Relaxed crystal structures

BaCa7W8O32 (P-4), relaxed in r2SCANh:
{"group": "P-4", "cell": {"a": 7.479, "c": 11.489}, "sites": [["Ba", "1a", 0, 0, 0], ["Ca", "1c", 0.5, 0.5, 0], ["Ca", "2g", 0, 0.5, 0.4987], ["Ca", "4h", 0.251, 0.2527, 0.7461], ["W", "1b", 0, 0, 0.5], ["W", "1d", 0.5, 0.5, 0.5], ["W", "2g", 0, 0.5, 1.0035], ["W", "4h", 0.2559, 0.2547, 0.2618], ["O", "4h", 0.0413, 0.1956, 0.5848], ["O", "4h", 0.5358, 0.6958, 0.5859], ["O", "4h", 0.0532, 0.6841, 0.0942], ["O", "4h", 0.1949, 0.4424, 0.9217], ["O", "4h", 0.3045, 0.4414, 0.1721], ["O", "4h", 0.222, 0.061, 0.176], ["O", "4h", 0.454, 0.2089, 0.3443], ["O", "4h", 0.0522, 0.2952, 0.3396]]}

RbCa7W7ReO32 (P-4), relaxed in r2SCANh:
{"group": "P-4", "cell": {"a": 7.486, "c": 11.529}, "sites": [["Rb", "1a", 0, 0, 0], ["Ca", "1c", 0.5, 0.5, 0], ["Ca", "2g", 0, 0.5, 0.4934], ["Ca", "4h", 0.2538, 0.2559, 0.7561], ["Re", "1b", 0, 0, 0.5], ["W", "1d", 0.5, 0.5, 0.5], ["W", "2g", 0, 0.5, 0.0055], ["W", "4h", 0.2574, 0.2545, 0.2616], ["O", "4h", 0.0463, 0.1882, 0.5816], ["O", "4h", 0.5396, 0.6949, 0.5859], ["O", "4h", 0.0494, 0.6806, 0.0982], ["O", "4h", 0.1966, 0.4455, 0.9235], ["O", "4h", 0.3083, 0.442, 0.1732], ["O", "4h", 0.2261, 0.0579, 0.1814], ["O", "4h", 0.4515, 0.2057, 0.3473], ["O", "4h", 0.0549, 0.29, 0.3431]]}

RbCa7W7ReO32 (P2), relaxed in r2SCANh:
{"group": "P2", "cell": {"a": 7.454, "b": 11.512, "c": 7.495, "beta": 90.12}, "sites": [["Rb", "1a", 0, -0.0025, 0], ["Ca", "1d", 0.5, 0.0054, 0.5], ["Ca", "1c", 0.5, 0.4979, 0], ["Ca", "1b", 0, 0.5025, 0.5], ["Ca", "2e", 0.2442, 0.7437, 0.2515], ["Ca", "2e", 0.7555, 0.2548, 0.2559], ["W", "1a", 0, 0.4992, 0], ["W", "1d", 0.5, 0.4993, 0.5], ["Re", "1c", 0.5, 0.0024, 0], ["W", "1b", 0, 0.9966, 0.5], ["W", "2e", 0.2567, 0.2643, 0.2571], ["W", "2e", 0.7399, 0.7373, 0.2545], ["O", "2e", 0.1961, 0.584, 0.0405], ["O", "2e", 0.9605, 0.4156, 0.1965], ["O", "2e", 0.6966, 0.5854, 0.5335], ["O", "2e", 0.4672, 0.4134, 0.6961], ["O", "2e", 0.6761, 0.0916, 0.0533], ["O", "2e", 0.9428, 0.9045, 0.6788], ["O", "2e", 0.4426, 0.9248, 0.1902], ["O", "2e", 0.803, 0.0781, 0.4388], ["O", "2e", 0.4431, 0.172, 0.3024], ["O", "2e", 0.6879, 0.828, 0.4387], ["O", "2e", 0.0646, 0.1787, 0.2248], ["O", "2e", 0.7654, 0.8227, 0.0612], ["O", "2e", 0.2105, 0.3462, 0.4562], ["O", "2e", 0.5413, 0.654, 0.2102], ["O", "2e", 0.2947, 0.338, 0.0491], ["O", "2e", 0.9471, 0.661, 0.294]]}

RaCa7W8O32 (P-4), relaxed in r2SCANh:
{"group": "P-4", "cell": {"a": 7.498, "c": 11.552}, "sites": [["Ra", "1a", 0, 0, 0], ["Ca", "1c", 0.5, 0.5, 0], ["Ca", "2g", 0, 0.5, 0.4982], ["Ca", "4h", 0.2509, 0.2536, 0.7447], ["W", "1b", 0, 0, 0.5], ["W", "1d", 0.5, 0.5, 0.5], ["W", "2g", 0, 0.5, 0.0064], ["W", "4h", 0.2573, 0.2557, 0.2649], ["O", "4h", 0.041, 0.1953, 0.5842], ["O", "4h", 0.5339, 0.6955, 0.5858], ["O", "4h", 0.056, 0.6813, 0.0977], ["O", "4h", 0.1933, 0.439, 0.925], ["O", "4h", 0.3073, 0.4398, 0.1741], ["O", "4h", 0.2258, 0.0624, 0.1797], ["O", "4h", 0.4556, 0.2096, 0.3467], ["O", "4h", 0.0521, 0.2955, 0.3405]]}

RaCa7W8O32 (P1), relaxed in r2SCANh:
{"group": "P1", "cell": {"a": 10.602, "b": 10.625, "c": 6.88, "alpha": 67.34, "beta": 67.35, "gamma": 90.16}, "sites": [["Ra", "1a", 0.0016, -0.0032, 0.0018], ["Ca", "1a", 0.5011, 0.0019, -0.0075], ["Ca", "1a", -0.0013, 0.4998, 0.0048], ["Ca", "1a", 0.4992, 0.4994, 0.0006], ["Ca", "1a", 0.1298, 0.872, 0.5013], ["Ca", "1a", 0.622, 0.873, 0.5061], ["Ca", "1a", 0.127, 0.3796, 0.4934], ["Ca", "1a", 0.6233, 0.3754, 0.4996], ["W", "1a", 0.2547, 0.2585, 0.9956], ["W", "1a", 0.7427, 0.2548, -0.0016], ["W", "1a", 0.2572, 0.7441, 0.003], ["W", "1a", 0.7445, 0.7421, 1.0027], ["W", "1a", 0.8658, 0.1332, 0.5013], ["W", "1a", 0.3867, 0.1332, 0.4737], ["W", "1a", 0.872, 0.6086, 0.5233], ["W", "1a", 0.3785, 0.6281, 0.5], ["O", "1a", 0.2814, 0.09, 0.153], ["O", "1a", 0.1351, 0.3361, 0.1607], ["O", "1a", 0.1867, 0.2391, 0.8082], ["O", "1a", 0.418, 0.373, 0.8251], ["O", "1a", 0.7702, 0.0974, 0.1834], ["O", "1a", 0.6221, 0.3273, 0.1729], ["O", "1a", 0.6686, 0.2146, 0.8307], ["O", "1a", 0.9075, 0.3688, 0.8361], ["O", "1a", 0.2881, 0.5811, 0.1682], ["O", "1a", 0.144, 0.8105, 0.192], ["O", "1a", 0.1689, 0.7213, 0.8409], ["O", "1a", 0.4162, 0.8653, 0.834], ["O", "1a", 0.7802, 0.5827, 0.1712], ["O", "1a", 0.6405, 0.8288, 0.1671], ["O", "1a", 0.662, 0.7111, 0.8393], ["O", "1a", 0.9062, 0.8557, 0.8155], ["O", "1a", 0.8364, 0.2941, 0.3253], ["O", "1a", 0.9924, 0.0574, 0.3473], ["O", "1a", 0.9422, 0.1746, 0.6627], ["O", "1a", 0.708, 0.009, 0.6696], ["O", "1a", 0.3418, 0.2899, 0.3127], ["O", "1a", 0.4982, 0.0502, 0.3116], ["O", "1a", 0.4586, 0.16, 0.6529], ["O", "1a", 0.2296, 0.0114, 0.639], ["O", "1a", 0.832, 0.7663, 0.3649], ["O", "1a", 0.9895, 0.5394, 0.3404], ["O", "1a", 0.9532, 0.6486, 0.6807], ["O", "1a", 0.7092, 0.4912, 0.6921], ["O", "1a", 0.3515, 0.7916, 0.3303], ["O", "1a", 0.4949, 0.55, 0.332], ["O", "1a", 0.4511, 0.6599, 0.6758], ["O", "1a", 0.2133, 0.5187, 0.6628]]}

RaCa7W7MoO32 (C2), relaxed in r2SCANh:
{"group": "I2", "cell": {"a": 7.497, "b": 11.562, "c": 14.987, "beta": 89.97}, "sites": [["Ra", "2a", 0, -0.0031, 0], ["Ca", "2b", 0.5, 0.498, 0], ["Ca", "4c", 0.4975, 0.0017, 0.247], ["Ca", "4c", 0.2482, 0.7452, 0.1268], ["Ca", "4c", 0.7514, 0.2554, 0.1262], ["Mo", "2b", 0.5, 0.0062, 0], ["W", "2a", 0, 0.4994, 0], ["W", "4c", 0.0016, 1.0005, 0.2565], ["W", "4c", 0.2525, 0.2611, 0.1273], ["W", "4c", 0.7423, 0.7373, 0.1301], ["O", "4c", 0.6811, 0.0953, 0.0291], ["O", "4c", 0.4367, 0.9245, 0.095], ["O", "4c", 0.1937, 0.585, 0.0208], ["O", "4c", 0.9571, 0.4169, 0.0984], ["O", "4c", 0.0383, 0.9071, 0.1648], ["O", "4c", 0.953, 0.914, 0.3522], ["O", "4c", 0.8066, 0.0828, 0.2288], ["O", "4c", 0.2002, 0.0825, 0.2741], ["O", "4c", 0.4415, 0.1737, 0.1512], ["O", "4c", 0.0578, 0.1773, 0.1097], ["O", "4c", 0.2059, 0.3432, 0.2252], ["O", "4c", 0.293, 0.3406, 0.0267], ["O", "4c", 0.6912, 0.8284, 0.2225], ["O", "4c", 0.7741, 0.8193, 0.0319], ["O", "4c", 0.546, 0.6532, 0.1079], ["O", "4c", 0.9457, 0.6613, 0.1507]]}

CsCa7W8O31F (P1), relaxed in r2SCANh:
{"group": "P1", "cell": {"a": 10.421, "b": 10.787, "c": 6.855, "alpha": 68.05, "beta": 68.72, "gamma": 91.29}, "sites": [["Cs", "1a", -0.0011, 1.0025, -0.0166], ["Ca", "1a", 0.5013, 0.0018, 0.9979], ["Ca", "1a", 1.0017, 0.5087, -0.005], ["Ca", "1a", 0.4977, 0.502, 0.0017], ["Ca", "1a", 0.1242, 0.8642, 0.5062], ["Ca", "1a", 0.6247, 0.8642, 0.5174], ["Ca", "1a", 0.1266, 0.3778, 0.4834], ["Ca", "1a", 0.6156, 0.3824, 0.512], ["W", "1a", 0.256, 0.2579, 0.9819], ["W", "1a", 0.7379, 0.2552, 1.0249], ["W", "1a", 0.2573, 0.7434, 0.0042], ["W", "1a", 0.7371, 0.7353, 0.0256], ["W", "1a", 0.8674, 0.1249, 0.4711], ["W", "1a", 0.3904, 0.1382, 0.4655], ["W", "1a", 0.8727, 0.6077, 0.5114], ["W", "1a", 0.3763, 0.6317, 0.5008], ["O", "1a", 0.2841, 0.0935, 0.1339], ["O", "1a", 0.1174, 0.3188, 0.1503], ["O", "1a", 0.2015, 0.2449, 0.7748], ["O", "1a", 0.4172, 0.3775, 0.8292], ["O", "1a", 0.7841, 0.1179, 0.2311], ["O", "1a", 0.6242, 0.3417, 0.1714], ["O", "1a", 0.6705, 0.2116, 0.8518], ["O", "1a", 0.9043, 0.3615, 0.8547], ["O", "1a", 0.2877, 0.5812, 0.1646], ["O", "1a", 0.1413, 0.8022, 0.1951], ["O", "1a", 0.1701, 0.7196, 0.8358], ["O", "1a", 0.4177, 0.8643, 0.8413], ["O", "1a", 0.7754, 0.5772, 0.1877], ["O", "1a", 0.6404, 0.8338, 0.172], ["O", "1a", 0.6546, 0.7086, 0.8538], ["O", "1a", 0.9017, 0.8328, 0.8322], ["F", "1a", 0.8287, 0.3125, 0.3319], ["O", "1a", 0.9867, 0.0258, 0.3861], ["O", "1a", 0.9426, 0.1891, 0.6124], ["O", "1a", 0.7142, 0.0084, 0.6819], ["O", "1a", 0.3393, 0.2887, 0.3064], ["O", "1a", 0.5161, 0.0682, 0.2959], ["O", "1a", 0.4656, 0.1652, 0.6461], ["O", "1a", 0.2422, 0.009, 0.6179], ["O", "1a", 0.8277, 0.7623, 0.3691], ["O", "1a", 0.9894, 0.5341, 0.3371], ["O", "1a", 0.9566, 0.6411, 0.6739], ["O", "1a", 0.7093, 0.4919, 0.6904], ["O", "1a", 0.3499, 0.7931, 0.3355], ["O", "1a", 0.4949, 0.5566, 0.334], ["O", "1a", 0.4524, 0.661, 0.6783], ["O", "1a", 0.2118, 0.5204, 0.6592]]}

NaCa7W8O31F (P1), relaxed in r2SCANh:
{"group": "P1", "cell": {"a": 10.34, "b": 10.6, "c": 6.736, "alpha": 67.72, "beta": 68, "gamma": 91.67}, "sites": [["Na", "1a", 0.0078, 0.9904, -0.0038], ["Ca", "1a", 0.5031, 0.0004, 1], ["Ca", "1a", 0.9985, 0.5098, -0.0056], ["Ca", "1a", 0.4992, 0.5044, 0.0071], ["Ca", "1a", 0.1258, 0.8694, 0.5051], ["Ca", "1a", 0.632, 0.8765, 0.502], ["Ca", "1a", 0.1213, 0.3723, 0.5072], ["Ca", "1a", 0.6133, 0.3806, 0.5184], ["W", "1a", 0.2412, 0.2423, 1.0125], ["W", "1a", 0.7425, 0.2527, 1.0177], ["W", "1a", 0.2544, 0.7468, 0.0023], ["W", "1a", 0.7495, 0.7493, 0.0197], ["W", "1a", 0.8881, 0.127, 0.4684], ["W", "1a", 0.3793, 0.1304, 0.4901], ["W", "1a", 0.8753, 0.622, 0.4959], ["W", "1a", 0.3716, 0.6265, 0.5094], ["O", "1a", 0.2852, 0.0845, 0.1672], ["O", "1a", 0.097, 0.3022, 0.1899], ["O", "1a", 0.1767, 0.2143, 0.8227], ["O", "1a", 0.4006, 0.3713, 0.8443], ["O", "1a", 0.793, 0.1095, 0.2033], ["O", "1a", 0.6284, 0.3368, 0.178], ["O", "1a", 0.6695, 0.2148, 0.8418], ["O", "1a", 0.9092, 0.3696, 0.8387], ["O", "1a", 0.2835, 0.5833, 0.1742], ["O", "1a", 0.1328, 0.8144, 0.1801], ["O", "1a", 0.176, 0.7139, 0.8262], ["O", "1a", 0.4201, 0.8683, 0.8339], ["O", "1a", 0.7804, 0.5835, 0.1855], ["O", "1a", 0.6343, 0.8376, 0.1726], ["O", "1a", 0.6715, 0.7209, 0.8414], ["O", "1a", 0.9167, 0.8598, 0.8363], ["F", "1a", 0.8302, 0.306, 0.3449], ["O", "1a", 0.9961, 0.0271, 0.348], ["O", "1a", 0.9516, 0.1566, 0.6563], ["O", "1a", 0.7213, 0.0159, 0.6608], ["O", "1a", 0.3331, 0.2867, 0.3261], ["O", "1a", 0.5073, 0.0606, 0.3159], ["O", "1a", 0.4556, 0.1633, 0.6676], ["O", "1a", 0.2231, 0.0018, 0.6622], ["O", "1a", 0.8376, 0.7806, 0.3321], ["O", "1a", 0.9916, 0.5385, 0.3346], ["O", "1a", 0.9539, 0.6558, 0.6686], ["O", "1a", 0.7075, 0.5043, 0.6821], ["O", "1a", 0.3432, 0.7878, 0.334], ["O", "1a", 0.4919, 0.5514, 0.3389], ["O", "1a", 0.4539, 0.6599, 0.6793], ["O", "1a", 0.2058, 0.5055, 0.6776]]}

RaCa7W8O32 (C2), relaxed in r2SCANh:
{"group": "I2", "cell": {"a": 7.507, "b": 11.544, "c": 14.997, "beta": 90}, "sites": [["Ra", "2a", 0, -0.0033, 0], ["Ca", "2b", 0.5, 0.498, 0], ["Ca", "4c", 0.4969, 0.0014, 0.2473], ["Ca", "4c", 0.2486, 0.7457, 0.127], ["Ca", "4c", 0.7516, 0.2552, 0.1259], ["W", "2b", 0.5, 0.005, 0], ["W", "2a", 0, 0.5001, 0], ["W", "4c", 0.0011, 0.0006, 0.2567], ["W", "4c", 0.2525, 0.2607, 0.1271], ["W", "4c", 0.7419, 0.7375, 0.1305], ["O", "4c", 0.6818, 0.095, 0.0293], ["O", "4c", 0.4359, 0.923, 0.096], ["O", "4c", 0.1936, 0.5857, 0.0208], ["O", "4c", 0.9572, 0.4172, 0.0982], ["O", "4c", 0.0376, 0.9072, 0.165], ["O", "4c", 0.953, 0.9138, 0.3523], ["O", "4c", 0.8062, 0.0831, 0.2291], ["O", "4c", 0.1998, 0.0827, 0.2741], ["O", "4c", 0.441, 0.1728, 0.1508], ["O", "4c", 0.0576, 0.1772, 0.1096], ["O", "4c", 0.2065, 0.3431, 0.2248], ["O", "4c", 0.293, 0.3406, 0.0267], ["O", "4c", 0.691, 0.8283, 0.2231], ["O", "4c", 0.7721, 0.8204, 0.0327], ["O", "4c", 0.5463, 0.6528, 0.1081], ["O", "4c", 0.9455, 0.6617, 0.1505]]}

RaCa7W7MoO32 (P1), relaxed in r2SCANh:
{"group": "P1", "cell": {"a": 7.5, "b": 11.55, "c": 10.177, "alpha": 55.46, "beta": 68.42, "gamma": 90.02}, "sites": [["Ra", "1a", -0.0004, 0.9966, -0.0001], ["Ca", "1a", 0.5005, 0.498, 0.0001], ["Ca", "1a", 0.2496, 0.7543, 0.4945], ["Ca", "1a", 0.7497, 0.2485, 0.5055], ["Ca", "1a", 0.1223, 0.619, 0.2543], ["Ca", "1a", 0.8785, 0.8724, 0.7455], ["Ca", "1a", 0.6257, 0.1294, 0.2517], ["Ca", "1a", 0.3747, 0.3807, 0.7478], ["W", "1a", 0.4995, 0.0049, 0.0002], ["W", "1a", 0.0004, 0.5002, -0.0006], ["W", "1a", 0.7448, 0.7436, 0.5131], ["W", "1a", 0.2549, 0.2561, 0.4875], ["W", "1a", 0.1255, 0.1341, 0.2538], ["W", "1a", 0.8744, 0.3878, 0.7458], ["Mo", "1a", 0.6117, 0.608, 0.2604], ["W", "1a", 0.3885, 0.8678, 0.7394], ["O", "1a", 0.6523, 0.0657, 0.0588], ["O", "1a", 0.3468, 0.1242, 0.9418], ["O", "1a", 0.3399, 0.8271, 0.1924], ["O", "1a", 0.6598, 0.0187, 0.8085], ["O", "1a", 0.1722, 0.5649, 0.0421], ["O", "1a", 0.828, 0.6066, 0.9566], ["O", "1a", 0.8588, 0.3195, 0.1962], ["O", "1a", 0.1421, 0.5155, 0.8031], ["O", "1a", 0.8735, 0.7423, 0.3295], ["O", "1a", 0.1261, 0.071, 0.6704], ["O", "1a", 0.6013, 0.5613, 0.7042], ["O", "1a", 0.3995, 0.2661, 0.2956], ["O", "1a", 0.5773, 0.8534, 0.4577], ["O", "1a", 0.4211, 0.3088, 0.545], ["O", "1a", 0.9259, 0.8088, 0.5479], ["O", "1a", 0.0747, 0.3569, 0.4518], ["O", "1a", 0.2902, 0.0222, 0.3017], ["O", "1a", 0.7096, 0.3236, 0.6981], ["O", "1a", 0.9479, 0.0681, 0.2186], ["O", "1a", 0.0516, 0.2866, 0.7812], ["O", "1a", 0.9815, 0.1187, 0.4492], ["O", "1a", 0.0186, 0.5679, 0.5503], ["O", "1a", 0.2666, 0.3142, 0.0532], ["O", "1a", 0.7336, 0.3671, 0.9466], ["O", "1a", 0.4687, 0.6048, 0.4451], ["O", "1a", 0.5322, 0.0508, 0.5539], ["O", "1a", 0.7394, 0.7869, 0.0653], ["O", "1a", 0.2606, 0.853, 0.9351], ["O", "1a", 0.4393, 0.5452, 0.2168], ["O", "1a", 0.5617, 0.7607, 0.7839], ["O", "1a", 0.7926, 0.5118, 0.3012], ["O", "1a", 0.2052, 0.812, 0.699]]}
